Relaxed point defects in GaAlN2 (Pna21)

Each is one defect in a periodic cell, named by the atoms that it adds and removes. Nearby atoms may have rearranged, and its site needn't be the most stable one. Unless it was free, the lattice is the bulk crystal's, which may come from another functional.

Ga in place of one N atom (Al16Ga17N31, charge +1, atomic moments summing to 0.6 μB), loosely relaxed in r2SCAN+rVV10:
64
Lattice="-5.4357 -6.2724 5.0839 5.4357 -6.2724 5.0839 -5.4357 6.2724 5.0839" pbc="T T T"
Ga -0.44 -0.79 2.561
N -0.41 -3.879 4.449
N -3.085 -2.313 4.368
N -3.159 -5.496 4.463
N -0.458 -0.819 4.504
N -3.14 0.726 4.455
Ga -4.99 -5.476 5.108
Ga 0.48 -5.453 5.129
Ga -2.24 -3.91 5.112
Ga 3.175 -3.925 5.101
Al 0.455 -2.351 5.108
Al -2.24 -0.789 5.097
Ga -4.96 0.763 5.142
Ga -2.307 2.358 5.096
Al -4.987 3.914 5.104
Ga -5.032 -2.216 6.612
N 3.183 -6.972 6.942
N -2.358 -7.022 7.022
N 0.429 -2.394 6.988
N -2.191 -0.696 6.984
N -2.313 2.314 7.027
N -5.019 3.888 6.988
N 0.491 -5.463 7.082
N -4.97 -5.429 7.072
N -2.144 -4.005 7.063
N 3.108 -3.991 7.062
N -4.976 0.823 7.093
N 0.426 -8.672 7.162
Ga 2.429 -8.614 7.5
Ga -0.539 -6.976 7.573
Ga -2.98 -2.348 7.648
Ga -0.393 -0.775 7.646
Al -3.184 0.758 7.645
Ga -3.207 -8.636 7.674
Al -3.174 -5.455 7.65
Al 2.245 -5.525 7.661
Al -6.049 -4.055 7.727
Al -0.393 -3.925 7.661
Al -5.871 2.361 7.653
Ga -6.099 -0.66 7.837
Al 0.52 -8.712 9.274
N -0.484 -10.253 9.4
N -3.113 -5.536 9.519
N -0.393 -3.908 9.54
N -3.15 0.745 9.525
N -3.189 -8.593 9.622
N -5.865 -3.876 9.577
N -8.639 -2.304 9.602
N -3.187 -2.32 9.644
N -0.458 -0.828 9.598
N -0.448 -7.154 9.664
N -5.956 -0.784 9.773
Al -2.274 -7.071 10.228
Ga -4.939 -5.512 10.167
Ga -2.226 -3.95 10.164
Al -4.987 -2.335 10.217
Al -7.768 -0.768 10.23
Al -2.245 -0.761 10.152
N -2.426 -6.957 12.098
N -4.95 -5.44 12.095
N -2.203 -3.986 12.108
Al -5.986 -4.031 12.612
Ga -3.19 -8.611 12.731
Al -3.213 -5.433 12.741

Ga in place of one N atom (Al16Ga17N31, charge +5, atomic moments summing to 0.6 μB), loosely relaxed in r2SCAN+rVV10:
64
Lattice="-5.4357 -6.2724 5.0839 5.4357 -6.2724 5.0839 -5.4357 6.2724 5.0839" pbc="T T T"
Ga -0.43 -0.816 2.564
N -0.422 -3.895 4.44
N -3.093 -2.316 4.422
N -3.146 0.753 4.435
N -0.476 -0.803 4.512
Ga 3.044 -3.98 4.966
Ga -4.979 -5.486 5.102
Ga 0.454 -5.449 5.136
Ga -2.251 -3.924 5.078
Al 0.414 -2.349 5.099
Al -2.261 -0.782 5.079
Ga -4.979 0.78 5.099
Ga -2.332 2.362 5.149
Al -5.019 3.921 5.097
Ga -6.271 -2.369 6.145
N -2.344 -7.009 7.016
N 3.184 -6.967 6.958
N -2.25 -3.951 7.04
N 3.267 -3.861 7.008
N 0.409 -2.387 6.982
N -2.314 -0.756 6.97
N -5.017 3.883 6.976
N -4.956 -5.444 7.05
N 0.486 -5.426 7.073
N -4.958 0.815 7.05
N -2.28 2.306 7.089
N 0.448 -8.657 7.181
Ga 2.479 -8.625 7.534
Ga -0.541 -6.957 7.533
Ga -3.215 -8.627 7.643
Al -3.191 -5.455 7.636
Al 2.252 -5.51 7.646
Al -0.444 -3.907 7.649
Al -3.185 0.758 7.629
Al -5.862 2.373 7.643
Ga -2.932 -2.349 7.744
Ga -0.455 -0.797 7.656
Al -6.011 -4.261 7.902
Ga -5.975 -0.498 7.884
Al 0.587 -8.598 9.172
N -3.185 -5.476 9.511
N -0.428 -3.904 9.524
N -8.584 0.746 9.521
N -3.189 0.703 9.508
N -0.456 -10.091 9.588
N -3.222 -8.585 9.601
N -8.659 -2.315 9.62
N -3.218 -2.315 9.635
N -0.487 -0.802 9.594
N -0.509 -7.167 9.663
N -5.881 -3.88 9.661
N -5.937 -0.827 9.723
Al -2.379 -6.995 10.07
Ga -4.974 -5.527 10.234
Ga -2.237 -3.943 10.172
Al -7.775 -0.788 10.221
Al -2.254 -0.763 10.175
Al -4.983 -2.357 10.269
N -2.223 -7.12 12.021
N -2.198 -4.007 12.107
N -4.945 -5.481 12.167
Al -3.17 -5.473 12.732
Al -5.949 -4.008 12.658
Ga -3.271 -8.625 12.794

Ga in place of one N atom (Al16Ga17N31, charge -1, atomic moments summing to 0.6 μB), loosely relaxed in r2SCAN+rVV10:
64
Lattice="-5.4357 -6.2724 5.0839 5.4357 -6.2724 5.0839 -5.4357 6.2724 5.0839" pbc="T T T"
Ga -0.621 -0.978 2.641
N -0.409 -3.902 4.44
N -3.136 0.743 4.429
N -3.222 -2.349 4.529
N -0.542 -0.902 4.621
Ga -4.985 -5.502 4.798
Ga 0.476 -5.485 5.117
Ga -2.257 -3.95 5.09
Ga 3.204 -3.91 5.082
Al -5.008 -2.387 5.092
Al 0.461 -2.382 5.101
Al -2.322 -0.805 5.119
Ga -4.969 0.781 5.098
Ga -2.312 2.364 5.12
Al -5.004 3.957 5.094
N 3.015 -7.106 6.963
N -2.218 -7.007 6.991
Ga -4.929 -5.504 7.009
N -2.096 -3.879 7.046
N 0.474 -2.383 6.963
N -5.036 -2.296 6.98
N -2.359 -0.737 6.978
N -2.292 2.322 7.048
N -5.026 3.788 6.971
N 0.51 -5.446 7.069
N 3.165 -3.912 7.057
N -4.956 0.822 7.052
Ga -0.496 -0.801 7.512
Ga -3.203 -8.584 7.628
Ga -0.399 -7.072 7.647
Al 2.31 -5.501 7.624
Al -0.352 -3.884 7.646
Ga -3.194 -2.375 7.626
Al -5.887 2.313 7.649
Ga 2.203 -8.683 7.659
Ga -5.903 -0.725 7.657
Al -3.183 0.793 7.651
Al -2.873 -5.41 7.769
Al -5.977 -3.694 7.754
N -0.467 -10.101 9.387
N -0.535 -0.889 9.435
N -8.504 0.748 9.377
N -0.389 -3.882 9.523
N -3.134 0.754 9.538
N -3.199 -8.573 9.583
N -0.456 -7.099 9.594
N -3.036 -5.512 9.63
N -5.915 -3.815 9.61
N -8.644 -2.281 9.615
N -3.214 -2.324 9.577
N -5.909 -0.803 9.606
Ga -4.978 -5.501 10.012
Al -2.234 -7.086 10.192
Ga -2.215 -3.868 10.204
Al -4.981 -2.32 10.198
Al -2.264 -0.795 10.159
Al -7.711 -0.744 10.179
N -2.274 -7.039 12.055
N -4.969 -5.453 12.053
N -2.225 -3.945 12.132
N -5.023 -2.398 12.05
Al -3.163 -5.49 12.607
Al -5.922 -3.921 12.616
Ga -3.192 -8.583 12.743

Ga in place of one N atom (Al16Ga17N31, charge -3, atomic moments summing to 0.6 μB), loosely relaxed in r2SCAN+rVV10:
64
Lattice="-5.4357 -6.2724 5.0839 5.4357 -6.2724 5.0839 -5.4357 6.2724 5.0839" pbc="T T T"
Ga -0.479 -0.833 2.567
N -3.144 -2.312 4.303
N -0.41 -3.857 4.429
N -3.182 0.728 4.427
N -0.471 -0.857 4.504
Al -4.974 -2.345 4.831
Ga 0.457 -5.454 5.113
Ga -4.997 -5.426 5.124
Ga -2.28 -3.892 5.066
Ga 3.195 -3.924 5.092
Al 0.455 -2.356 5.112
Al -2.289 -0.803 5.065
Ga -4.998 0.717 5.124
Ga -2.336 2.323 5.134
Al -5.004 3.921 5.081
N -2.091 -4.161 6.947
N -2.126 -0.531 6.879
N -2.389 -7.035 6.983
N 3.16 -6.969 6.99
Ga -4.77 -2.384 7.041
N 0.49 -2.391 6.978
N -5.038 3.884 6.96
N -4.995 -5.553 7.076
N 0.501 -5.446 7.051
N 3.143 -4.01 7.05
N -4.964 0.942 7.058
N -2.307 2.341 7.063
Ga 2.233 -8.624 7.427
Ga -0.523 -7.025 7.52
Al -3.203 -5.463 7.62
Al 2.237 -5.51 7.648
Al -0.422 -3.904 7.648
Al -3.19 0.769 7.622
Al -5.896 2.392 7.643
Ga -3.219 -8.625 7.651
Al -5.964 -4.071 7.733
Ga -0.427 -0.795 7.663
Ga -5.953 -0.661 7.709
Ga -2.691 -2.338 7.817
N -0.474 -10.188 9.395
N -0.539 -7.068 9.459
N -3.157 -5.523 9.508
N -0.392 -3.915 9.537
N -3.147 0.736 9.515
N -8.618 0.764 9.515
N -3.202 -8.59 9.606
N -5.952 -3.986 9.63
N -8.645 -2.311 9.587
N -0.453 -0.788 9.626
N -5.995 -0.732 9.715
N -3.164 -2.325 9.92
Al -5.033 -2.356 10.012
Al -2.268 -7.053 10.165
Ga -4.982 -5.535 10.212
Ga -2.226 -3.956 10.194
Al -7.772 -0.755 10.206
Al -2.245 -0.763 10.206
N -2.362 -6.964 12.045
N -5.092 -2.384 12
N -4.93 -5.438 12.138
N -2.218 -3.994 12.141
Al -5.933 -3.937 12.617
Ga -3.116 -8.619 12.706
Al -3.188 -5.462 12.73

Al in place of one N atom (Al17Ga16N31, charge +2), loosely relaxed in r2SCAN+rVV10:
64
Lattice="-5.4357 -6.2724 5.0839 5.4357 -6.2724 5.0839 -5.4357 6.2724 5.0839" pbc="T T T"
Ga -0.418 -0.766 2.536
N -0.402 -3.924 4.411
N -3.096 -2.316 4.415
N -3.095 0.738 4.425
N -0.434 -0.827 4.478
Ga -4.92 0.875 4.999
Ga -4.994 -5.472 5.118
Ga 0.488 -5.469 5.122
Ga -2.232 -3.939 5.096
Ga 3.182 -3.926 5.106
Al 0.45 -2.373 5.07
Al -2.196 -0.786 5.074
Ga -2.261 2.366 5.085
Al -4.995 3.924 5.107
Al -4.904 -1.272 6.437
N 3.198 -6.989 6.929
N -2.183 -4.021 7.043
N 0.379 -2.415 6.951
N -2.231 -0.747 6.967
N -4.921 0.62 7.006
N -2.301 2.304 7.028
N -5.023 3.834 6.988
N -2.375 -7.036 7.09
N -4.966 -5.361 7.072
N 0.524 -5.443 7.101
N 3.204 -3.944 7.056
N 0.448 -8.681 7.208
Ga 2.488 -8.627 7.538
Ga -0.519 -6.978 7.482
Al 2.324 -5.497 7.629
Al -0.437 -3.922 7.632
Ga -3.128 -2.428 7.595
Ga -0.42 -0.797 7.637
Al -3.137 0.745 7.648
Al -5.851 2.234 7.613
Ga -3.218 -8.667 7.692
Al -3.188 -5.46 7.677
Al -5.907 -3.828 7.696
Ga -6.395 -1.093 8.084
Al 0.528 -8.716 9.23
N -0.465 -10.221 9.452
N -3.107 -5.542 9.539
N -0.425 -3.869 9.513
N -3.143 0.741 9.524
N -3.186 -8.608 9.625
N -5.831 -3.863 9.586
N -8.642 -2.311 9.602
N -3.206 -2.326 9.618
N -0.458 -0.822 9.594
N -8.601 0.759 9.551
N -0.391 -7.178 9.789
N -5.989 -0.817 9.936
Al -2.247 -0.783 10.135
Al -2.288 -7.081 10.241
Ga -4.944 -5.512 10.167
Ga -2.251 -3.945 10.169
Al -4.961 -2.366 10.29
Al -7.831 -0.766 10.314
N -2.512 -7 12.104
N -4.979 -5.452 12.103
N -2.198 -4.021 12.111
Ga -3.275 -8.667 12.712
Al -3.237 -5.455 12.746
Al -5.987 -4.044 12.65

Al in place of one N atom (Al17Ga16N31, charge +4), loosely relaxed in r2SCAN+rVV10:
64
Lattice="-5.4357 -6.2724 5.0839 5.4357 -6.2724 5.0839 -5.4357 6.2724 5.0839" pbc="T T T"
Ga -0.555 -0.832 2.504
N -0.511 -0.791 4.439
N -3.17 0.754 4.423
N -0.489 -3.871 4.458
N -3.26 -2.297 4.505
Ga -5.067 -5.494 4.978
Al -5.059 -2.313 5.04
Al 0.407 -2.322 5.017
Al -5.055 3.89 5.044
Ga 0.399 -5.485 5.058
Ga -2.323 -3.909 5.066
Ga 3.099 -3.931 5.06
Al -2.302 -0.775 5.07
Ga -2.288 2.351 5.08
Ga -4.911 0.79 5.163
N -5.059 -2.372 6.932
N 0.434 -2.276 6.9
N -5.056 3.876 6.936
N 3.072 -7.001 6.953
N -2.337 -6.936 7.024
N 3.107 -3.96 7.017
N -2.33 -0.756 6.954
N -2.265 2.323 7.028
N 0.336 -5.454 7.088
N -2.29 -4.045 7.084
N -4.986 0.828 7.064
Ga -0.402 -7.254 7.382
Al -3.55 -5.487 7.395
Al -0.419 -3.742 7.426
Ga -3.217 -8.638 7.614
Ga 2.256 -8.634 7.649
Al 2.197 -5.482 7.635
Al -6.034 -3.794 7.616
Ga -3.219 -2.344 7.611
Ga -0.511 -0.742 7.604
Al -3.19 0.785 7.629
Al -5.922 2.35 7.648
Ga -5.936 -0.762 7.651
Al -1.455 -5.501 8.53
N -3.136 -5.53 9.415
N -0.544 -3.98 9.401
N -0.488 -10.142 9.512
N -0.608 -6.991 9.474
N -5.885 -3.908 9.456
N -3.248 -2.294 9.55
N -3.213 0.75 9.514
N -3.256 -8.61 9.552
N -8.693 -2.328 9.594
N -5.977 -0.834 9.616
N -0.545 -0.836 9.574
N -8.649 0.749 9.552
Al -5.018 -2.377 10.096
Al -2.342 -0.768 10.148
Al -2.392 -7.148 10.245
Ga -5.022 -5.49 10.151
Al -7.77 -0.788 10.165
Ga -2.376 -3.82 10.251
N -4.975 -2.506 11.984
N -2.324 -7.013 12.084
N -4.974 -5.454 12.094
N -2.266 -3.963 12.146
Ga -3.213 -8.602 12.731
Al -3.21 -5.486 12.72
Al -5.923 -3.961 12.692

Al in place of one N atom (Al17Ga16N31, charge +6), loosely relaxed in r2SCAN+rVV10:
64
Lattice="-5.4357 -6.2724 5.0839 5.4357 -6.2724 5.0839 -5.4357 6.2724 5.0839" pbc="T T T"
Ga -0.7 -1.075 2.641
N -0.419 -3.873 4.432
N -3.193 0.754 4.418
N -3.285 -2.256 4.497
N -0.527 -0.805 4.502
N -3.208 -5.518 4.641
Ga -2.211 -3.738 4.946
Al -5.072 3.872 5.047
Ga 0.444 -5.492 5.072
Ga 3.097 -3.927 5.065
Al -5.076 -2.308 5.052
Al 0.446 -2.333 5.054
Al -2.342 -0.744 5.098
Ga -4.962 0.784 5.111
Ga -2.326 2.317 5.107
Al -3.189 -5.443 6.503
N -5.04 -2.402 6.94
N 0.423 -2.319 6.917
N -5.047 3.887 6.942
N 3.074 -7.009 6.953
N -2.317 -6.945 7.006
N 0.411 -5.449 7.045
N 3.118 -3.955 7.019
N -2.364 -0.769 6.965
N -4.977 0.818 7.027
N -2.304 2.344 7.035
N -2.251 -4.016 7.075
Ga -0.348 -7.159 7.487
Al -0.369 -3.815 7.497
Ga 2.192 -8.618 7.647
Al 2.226 -5.478 7.635
Ga -0.565 -0.826 7.552
Ga -5.882 -0.743 7.649
Al -3.196 0.789 7.628
Al -5.873 2.319 7.638
Ga -3.221 -8.61 7.654
Al -6.137 -3.61 7.739
Ga -3.221 -2.36 7.653
Al -1.764 -5.504 8.559
N -0.587 -3.996 9.414
Ga 0.276 -11.77 9.539
N -0.514 -10.094 9.478
N -0.64 -6.987 9.486
N -5.898 -3.906 9.519
N -0.56 -0.88 9.547
N -3.185 0.753 9.507
N -3.235 -8.587 9.583
N -8.717 -2.371 9.591
N -3.233 -2.309 9.582
N -5.922 -0.836 9.592
N -3.138 -5.525 9.74
Al -4.993 -2.367 10.132
Al -7.682 -0.937 10.082
Al -2.338 -0.769 10.147
Ga -5 -5.491 10.168
Al -2.374 -7.153 10.343
Ga -2.368 -3.813 10.341
N -5.012 -2.451 11.999
N -2.302 -7.043 12.192
N -5.002 -5.453 12.247
N -2.253 -3.932 12.253
Ga -3.25 -8.625 12.741
Al -3.173 -5.487 12.672
Al -5.978 -3.884 12.651

Al in place of one N atom (Al17Ga16N31, charge -2), loosely relaxed in r2SCAN+rVV10:
64
Lattice="-5.4357 -6.2724 5.0839 5.4357 -6.2724 5.0839 -5.4357 6.2724 5.0839" pbc="T T T"
Ga -0.472 -0.837 2.582
N -3.128 -2.317 4.321
N -0.412 -3.855 4.45
N -3.168 -5.487 4.46
N -0.476 -0.854 4.529
N -3.166 0.702 4.464
Al -4.992 -2.345 4.678
Ga -5 -5.424 5.122
Ga 0.484 -5.443 5.111
Ga -2.265 -3.88 5.107
Ga 3.215 -3.923 5.104
Al 0.46 -2.355 5.133
Al -2.283 -0.827 5.117
Ga -4.999 0.711 5.129
Ga -2.333 2.329 5.126
Al -4.984 3.922 5.097
Al -4.975 -2.344 6.93
N -2.39 -7.022 6.978
N 3.163 -6.993 6.977
N 0.507 -5.463 7.042
N 0.464 -2.39 7.01
N -2.138 -0.683 6.993
N -2.303 2.323 7.05
N -5.025 3.892 6.975
N -4.987 -5.554 7.078
N -2.1 -4.03 7.051
N 3.098 -4.043 7.063
N -4.95 0.962 7.064
Ga 2.268 -8.628 7.47
Ga -0.523 -7.028 7.472
Al -3.191 -5.45 7.634
Al -3.176 0.753 7.636
Ga -3.208 -8.628 7.661
Al 2.23 -5.548 7.668
Al -0.367 -3.944 7.655
Ga -0.367 -0.754 7.664
Al -5.888 2.406 7.656
Al -6.015 -4.128 7.766
Ga -2.945 -2.354 7.753
Ga -5.997 -0.585 7.755
N -0.478 -10.217 9.343
N -0.544 -7.041 9.405
N -3.145 -5.52 9.512
N -0.382 -3.898 9.531
N -3.135 0.738 9.519
N -3.195 -8.593 9.621
N -8.633 -2.31 9.589
N -0.445 -0.807 9.611
N -5.936 -3.99 9.65
N -3.094 -2.323 9.745
N -5.981 -0.721 9.742
Al -5.002 -2.353 9.975
Al -2.255 -7.053 10.172
Ga -4.957 -5.541 10.205
Ga -2.208 -3.963 10.191
Al -7.769 -0.757 10.205
Al -2.227 -0.755 10.196
N -5.038 -2.385 11.977
N -2.4 -6.942 12.054
N -4.924 -5.429 12.125
N -2.211 -3.979 12.13
Al -5.928 -3.937 12.57
Ga -3.108 -8.622 12.711
Al -3.191 -5.437 12.745

Al in place of one N atom (Al17Ga16N31, charge -4), loosely relaxed in r2SCAN+rVV10:
64
Lattice="-5.4357 -6.2724 5.0839 5.4357 -6.2724 5.0839 -5.4357 6.2724 5.0839" pbc="T T T"
Ga -0.477 -0.825 2.536
N -3.133 -2.303 4.234
N -0.399 -3.863 4.425
N -3.213 0.749 4.375
N -0.453 -0.872 4.462
Al -4.962 -2.346 4.771
Ga -2.282 -3.876 5.04
Al -2.283 -0.777 4.984
Ga 0.45 -5.469 5.105
Ga -4.987 -5.412 5.143
Ga 3.184 -3.941 5.08
Al 0.458 -2.359 5.1
Ga -5 0.716 5.124
Ga -2.357 2.301 5.148
Al -5.007 3.922 5.08
N -2.064 -0.334 6.71
N -2.079 -4.197 6.908
N -2.414 -7.02 6.989
N 3.176 -6.931 6.973
N 0.497 -5.443 7.04
N 3.164 -3.985 7.037
N 0.51 -2.399 6.957
N -5.045 3.876 6.955
N -4.993 -5.536 7.088
Al -4.579 -2.361 7.068
N -4.97 0.932 7.053
N -2.338 2.368 7.073
Ga 2.218 -8.626 7.314
Ga -0.551 -7.005 7.536
Al 2.242 -5.491 7.612
Al -3.212 -5.441 7.627
Al -0.432 -3.889 7.641
Al -3.195 0.766 7.596
Al -5.894 2.381 7.643
Ga -3.231 -8.61 7.65
Ga -0.51 -0.848 7.68
Ga -5.937 -0.71 7.704
Al -5.949 -4.048 7.751
Ga -2.503 -2.315 7.911
N -0.486 -10.196 9.409
N -0.552 -7.063 9.475
N -3.169 -5.531 9.515
N -0.397 -3.922 9.54
N -3.152 0.713 9.495
N -8.615 0.767 9.516
N -3.2 -8.595 9.601
N -8.649 -2.313 9.588
N -5.973 -3.996 9.652
N -0.418 -0.762 9.666
N -6.007 -0.748 9.726
Al -5.078 -2.376 10.094
Al -2.28 -7.057 10.172
Ga -5.008 -5.555 10.237
Ga -2.233 -3.979 10.214
N -3.238 -2.369 10.211
Al -7.785 -0.751 10.213
Al -2.243 -0.804 10.173
N -2.35 -6.981 12.051
N -5.176 -2.383 12.071
N -4.928 -5.453 12.158
N -2.199 -4.036 12.16
Al -5.964 -3.968 12.632
Ga -3.123 -8.619 12.708
Al -3.188 -5.479 12.737

Al in place of one N atom (Al17Ga16N31, charge +3, atomic moments summing to 0.6 μB), loosely relaxed in r2SCAN+rVV10:
64
Lattice="-5.4357 -6.2724 5.0839 5.4357 -6.2724 5.0839 -5.4357 6.2724 5.0839" pbc="T T T"
Ga -0.473 -0.803 2.569
N -3.176 0.744 4.424
N -0.488 -3.882 4.466
N -3.267 -2.31 4.513
N -0.547 -0.834 4.523
Ga 3.104 -3.923 5.046
Al -5.067 -2.305 5.034
Al 0.399 -2.335 5.045
Al -5.059 3.912 5.05
Ga 0.406 -5.492 5.06
Ga -5.034 -5.401 5.054
Ga -2.328 -3.933 5.082
Al -2.318 -0.791 5.096
Ga -4.931 0.802 5.146
Ga -2.283 2.346 5.062
N -5.058 -2.35 6.928
N 0.448 -2.276 6.925
N -5.064 3.84 6.931
N 3.113 -7.009 6.973
N -2.354 -6.937 7.009
N 3.125 -3.968 7.007
N -2.333 -0.761 6.978
N -2.267 2.319 7.011
N 0.354 -5.452 7.079
N -2.287 -4.074 7.108
N -4.99 0.823 7.057
Ga -0.411 -7.241 7.397
Al -3.67 -5.541 7.392
Al -0.404 -3.743 7.437
Ga -3.234 -8.64 7.602
Al 2.22 -5.496 7.63
Al -5.986 -3.84 7.556
Ga -3.216 -2.357 7.615
Ga -5.938 -0.764 7.646
Ga -0.501 -0.728 7.623
Al -3.193 0.783 7.627
Ga 2.27 -8.625 7.652
Al -5.923 2.343 7.653
Al -1.524 -5.49 8.486
N -3.151 -5.527 9.435
N -0.556 -3.977 9.392
N -5.877 -3.914 9.425
N -0.509 -10.093 9.46
N -3.27 -8.606 9.548
N -0.623 -6.974 9.46
N -8.624 0.747 9.502
N -3.206 0.748 9.514
N -8.691 -2.331 9.59
N -3.236 -2.285 9.557
N -5.975 -0.838 9.611
N -0.515 -0.789 9.591
Ga -5.042 -5.513 10.142
Al -5.015 -2.381 10.085
Al -2.399 -7.142 10.232
Al -7.774 -0.781 10.152
Al -2.309 -0.759 10.166
Ga -2.38 -3.823 10.259
N -4.974 -2.486 11.973
N -2.323 -7.018 12.07
N -4.978 -5.445 12.083
N -2.266 -3.963 12.149
Ga -3.192 -8.612 12.729
Al -3.214 -5.489 12.705
Al -5.922 -3.949 12.671

Al in place of one N atom (Al17Ga16N31, charge +1, atomic moments summing to 0.5 μB), loosely relaxed in r2SCAN+rVV10:
64
Lattice="-5.4357 -6.2724 5.0839 5.4357 -6.2724 5.0839 -5.4357 6.2724 5.0839" pbc="T T T"
Ga -0.419 -0.757 2.541
N -0.398 -3.92 4.419
N -3.094 -2.321 4.396
N -3.103 0.731 4.435
N -3.164 -5.507 4.466
N -0.435 -0.823 4.481
Ga -4.934 0.827 5.022
Ga -4.996 -5.475 5.114
Ga 0.488 -5.468 5.139
Ga -2.234 -3.924 5.108
Ga 3.18 -3.932 5.104
Al 0.454 -2.368 5.076
Al -2.205 -0.797 5.078
Ga -2.261 2.364 5.066
Al -4.99 3.915 5.108
Al -4.907 -1.48 6.462
N 3.201 -6.98 6.949
N 0.397 -2.411 6.958
N -2.209 -0.754 6.971
N -4.953 0.567 7.015
N -2.321 2.291 7.011
N -5.025 3.832 6.991
N -2.373 -7.031 7.073
N -4.967 -5.354 7.064
N 0.529 -5.444 7.096
N -2.17 -4.007 7.058
N 3.201 -3.944 7.055
N 0.434 -8.681 7.193
Ga 2.445 -8.623 7.528
Ga -0.519 -6.975 7.572
Al 2.323 -5.489 7.639
Al -0.421 -3.924 7.641
Al -5.877 -3.748 7.637
Ga -0.409 -0.791 7.634
Al -3.151 0.716 7.64
Al -5.855 2.235 7.622
Ga -3.211 -8.664 7.68
Al -3.186 -5.451 7.663
Ga -3.12 -2.415 7.691
Ga -6.346 -0.974 8.048
Al 0.494 -8.753 9.34
N -0.501 -10.279 9.395
N -3.116 -5.531 9.528
N -0.411 -3.884 9.526
N -3.15 0.73 9.52
N -3.186 -8.608 9.618
N -5.834 -3.844 9.559
N -8.642 -2.307 9.598
N -0.452 -0.831 9.595
N -0.444 -7.121 9.65
N -3.17 -2.329 9.706
N -5.988 -0.797 9.907
Ga -4.951 -5.491 10.145
Al -2.29 -7.071 10.22
Ga -2.235 -3.957 10.19
Al -2.234 -0.774 10.161
Al -4.966 -2.348 10.28
Al -7.817 -0.766 10.302
N -2.505 -6.982 12.09
N -4.975 -5.445 12.083
N -2.197 -4.019 12.128
Al -5.992 -4.035 12.618
Ga -3.246 -8.653 12.71
Al -3.242 -5.447 12.744

Al in place of one N atom (Al17Ga16N31, charge +5, atomic moments summing to 0.4 μB), loosely relaxed in r2SCAN+rVV10:
64
Lattice="-5.4357 -6.2724 5.0839 5.4357 -6.2724 5.0839 -5.4357 6.2724 5.0839" pbc="T T T"
Ga -0.616 -0.96 2.587
N -0.437 -3.873 4.444
N -3.191 0.753 4.417
N -3.274 -2.274 4.506
N -0.518 -0.794 4.487
N -3.227 -5.519 4.645
Ga -2.235 -3.792 5.004
Al 0.434 -2.326 5.045
Al -5.066 3.869 5.043
Ga 0.439 -5.489 5.066
Ga 3.091 -3.92 5.067
Al -5.069 -2.301 5.05
Al -2.328 -0.754 5.084
Ga -4.968 0.785 5.109
Ga -2.312 2.327 5.092
Al -3.412 -5.456 6.606
N -5.038 -2.393 6.938
N 0.433 -2.32 6.916
N -5.041 3.884 6.939
N 3.087 -7.006 6.952
N -2.328 -6.923 7.013
N 0.415 -5.448 7.042
N 3.137 -3.961 7.02
N -2.352 -0.77 6.958
N -4.981 0.822 7.032
N -2.29 2.343 7.028
N -2.268 -4.049 7.076
Ga -0.355 -7.163 7.478
Al -0.376 -3.812 7.487
Ga -3.211 -8.607 7.646
Al 2.229 -5.479 7.631
Ga -3.213 -2.367 7.644
Ga -0.545 -0.81 7.556
Al -3.193 0.789 7.617
Al -5.885 2.334 7.647
Ga 2.225 -8.617 7.655
Al -6.053 -3.725 7.685
Ga -5.891 -0.758 7.653
Al -1.783 -5.506 8.498
N -0.582 -3.993 9.407
N -0.518 -10.088 9.476
N -0.637 -6.988 9.482
N -5.892 -3.909 9.505
N -0.566 -0.884 9.543
N -3.184 0.753 9.5
N -3.24 -8.583 9.58
N -8.706 -2.352 9.598
N -3.237 -2.314 9.578
N -5.933 -0.831 9.601
Ga 0.255 -11.766 9.662
N -3.136 -5.526 9.704
Al -5.003 -2.371 10.124
Al -7.696 -0.89 10.123
Al -2.345 -0.776 10.146
Ga -4.993 -5.488 10.174
Al -2.374 -7.14 10.334
Ga -2.366 -3.829 10.333
N -4.996 -2.45 12
N -2.307 -7.033 12.182
N -4.995 -5.452 12.218
N -2.256 -3.943 12.243
Ga -3.221 -8.628 12.745
Al -3.185 -5.488 12.718
Al -5.96 -3.895 12.655

Al in place of one N atom (Al17Ga16N31, charge -1, atomic moments summing to 0.5 μB), loosely relaxed in r2SCAN+rVV10:
64
Lattice="-5.4357 -6.2724 5.0839 5.4357 -6.2724 5.0839 -5.4357 6.2724 5.0839" pbc="T T T"
Ga -0.456 -0.83 2.572
N -3.132 -2.312 4.345
N -0.41 -3.857 4.444
N -3.167 -5.488 4.456
N -0.469 -0.834 4.519
N -3.149 0.717 4.46
Ga -4.997 -5.44 5.1
Ga 0.484 -5.437 5.116
Ga -2.258 -3.885 5.105
Ga 3.199 -3.923 5.09
Al 0.457 -2.349 5.121
Al -2.271 -0.818 5.103
Ga -4.991 0.727 5.113
Ga -2.32 2.348 5.11
Al -4.984 3.921 5.094
Al -4.944 -2.298 6.872
N -2.382 -7.029 6.987
N 3.177 -6.981 6.981
N 0.521 -5.455 7.047
N 0.447 -2.388 6.999
N -2.194 -0.726 6.991
N -2.304 2.312 7.034
N -5.021 3.881 6.976
N -4.973 -5.512 7.064
N -2.096 -4.041 7.05
N 3.126 -4.006 7.057
N -4.966 0.888 7.065
Ga 2.296 -8.62 7.489
Ga -0.52 -7.009 7.493
Al -3.173 -5.46 7.636
Ga -0.398 -0.761 7.649
Al -3.18 0.747 7.634
Ga -3.204 -8.636 7.66
Al 2.247 -5.53 7.664
Al -0.366 -3.943 7.655
Al -5.881 2.379 7.651
Al -6.023 -4.136 7.754
Ga -2.942 -2.41 7.795
Ga -6.055 -0.626 7.799
N -0.494 -10.24 9.343
N -0.534 -7.043 9.431
N -3.141 -5.516 9.512
N -0.384 -3.896 9.533
N -3.139 0.738 9.518
N -3.195 -8.591 9.616
N -5.903 -3.931 9.605
N -8.635 -2.304 9.584
N -0.45 -0.812 9.601
Al 0.429 -8.648 9.689
N -3.099 -2.323 9.767
N -5.978 -0.728 9.766
Al -4.984 -2.327 10.068
Al -2.259 -7.052 10.174
Ga -4.951 -5.521 10.189
Ga -2.205 -3.967 10.208
Al -7.773 -0.757 10.214
Al -2.225 -0.75 10.199
N -5.031 -2.385 12.037
N -2.413 -6.942 12.056
N -4.947 -5.434 12.109
N -2.212 -3.981 12.142
Al -5.94 -3.95 12.578
Ga -3.145 -8.607 12.709
Al -3.208 -5.435 12.741
